Relaxed crystal structures

Li3Ni2MnO6 (C2/m), relaxed in r2SCAN:
{"group": "C2/m", "cell": {"a": 12.725, "b": 2.837, "c": 5.772, "beta": 102.87}, "sites": [["Li", "2a", 0, 0, 0], ["Li", "4i", 0.3312, 0, 0.6724], ["Ni", "4i", 0.3323, 0, 0.162], ["Mn", "2c", 0, 0, 0.5], ["O", "4i", 0.154, 0, 0.5928], ["O", "4i", 0.1675, 0, 0.0679], ["O", "4i", 0.4973, 0, 0.7205]]}

LiMn2O4 (Imma), relaxed in r2SCAN:
{"group": "Imma", "cell": {"a": 5.649, "b": 5.715, "c": 8.626}, "sites": [["Li", "4e", 0, 0.25, 0.8865], ["Mn", "4b", 0, 0, 0.5], ["Mn", "4c", 0.25, 0.25, 0.25], ["O", "8h", 0, 0.4709, 0.249], ["O", "8i", 0.227, 0.25, 0.4736]]}

LiMn3O4 (Cmmm), relaxed in r2SCAN:
{"group": "Cmmm", "cell": {"a": 5.97, "b": 8.981, "c": 2.969}, "sites": [["Li", "2a", 0, 0, 0], ["Mn", "2b", 0.5, 0, 0], ["Mn", "4f", 0.25, 0.25, 0.5], ["O", "4h", 0.2713, 0, 0.5], ["O", "4i", 0, 0.2429, 0]]}

LiMn2SbO6 (R3), relaxed in r2SCAN:
{"group": "R3", "cell": {"a": 5.081, "c": 14.244}, "sites": [["Mn", "3a", 0, 0, 0.363], ["Mn", "3a", 0, 0, 0.1627], ["Li", "3a", 0, 0, 0.6283], ["Sb", "3a", 0, 0, 0.8458], ["O", "9b", 0.3071, 0.0174, 0.2465], ["O", "9b", 0.6673, 0.9657, 0.7613]]}

LiMn2TeO6 (Pnn2), relaxed in r2SCAN:
{"group": "Pnn2", "cell": {"a": 5.091, "b": 5.057, "c": 8.558}, "sites": [["Te", "2a", 0, 0, 0.09], ["Li", "2a", 0, 0, 0.6592], ["Mn", "2b", 0, 0.5, 0.3956], ["Mn", "2b", 0, 0.5, 0.8034], ["O", "4c", 0.3119, 0.2056, 0.081], ["O", "4c", 0.8341, 0.2276, 0.2414], ["O", "4c", 0.8234, 0.1949, 0.9183]]}

LiMn2RuO6 (R3), relaxed in r2SCAN:
{"group": "R3", "cell": {"a": 4.965, "c": 13.697}, "sites": [["Mn", "3a", 0, 0, 0.363], ["Mn", "3a", 0, 0, 0.1663], ["Li", "3a", 0, 0, 0.6431], ["Ru", "3a", 0, 0, 0.8515], ["O", "9b", 0.3034, 0.0149, 0.2548], ["O", "9b", 0.672, 0.9889, 0.7639]]}

LiMn2AsO6 (R3), relaxed in r2SCAN:
{"group": "R3", "cell": {"a": 4.907, "c": 14.085}, "sites": [["Mn", "3a", 0, 0, 0.36], ["Mn", "3a", 0, 0, 0.1608], ["Li", "3a", 0, 0, 0.6296], ["As", "3a", 0, 0, 0.8409], ["O", "9b", 0.3309, 0.0369, 0.2414], ["O", "9b", 0.6844, 0.9711, 0.7605]]}

LiMn2TaO6 (R3), relaxed in r2SCAN:
{"group": "R3", "cell": {"a": 5.06, "c": 14.184}, "sites": [["Mn", "3a", 0, 0, 0.363], ["Mn", "3a", 0, 0, 0.1603], ["Li", "3a", 0, 0, 0.6357], ["Ta", "3a", 0, 0, 0.8502], ["O", "9b", 0.308, 0.0174, 0.2469], ["O", "9b", 0.6682, 0.9655, 0.7604]]}

LiMn2SbO6 (P312), relaxed in r2SCAN:
{"group": "P312", "cell": {"a": 5.079, "c": 9.639}, "sites": [["Mn", "2g", 0, 0, 0.2106], ["Mn", "1e", "2/3", "1/3", 0], ["Mn", "1b", 0, 0, 0.5], ["Sb", "1c", "1/3", "2/3", 0], ["Sb", "1f", "2/3", "1/3", 0.5], ["Li", "2h", "1/3", "2/3", 0.3277], ["O", "6l", 0.37, 0.0096, 0.1123], ["O", "6l", 0.7088, 0.0252, 0.387]]}

LiMn2TaO6 (P312), relaxed in r2SCAN:
{"group": "P312", "cell": {"a": 5.063, "c": 9.639}, "sites": [["Mn", "2g", 0, 0, 0.2115], ["Mn", "1e", "2/3", "1/3", 0], ["Mn", "1b", 0, 0, 0.5], ["Ta", "1c", "1/3", "2/3", 0], ["Ta", "1f", "2/3", "1/3", 0.5], ["Li", "2h", "1/3", "2/3", 0.3239], ["O", "6l", 0.3681, 0.0097, 0.1123], ["O", "6l", 0.7103, 0.0279, 0.3864]]}
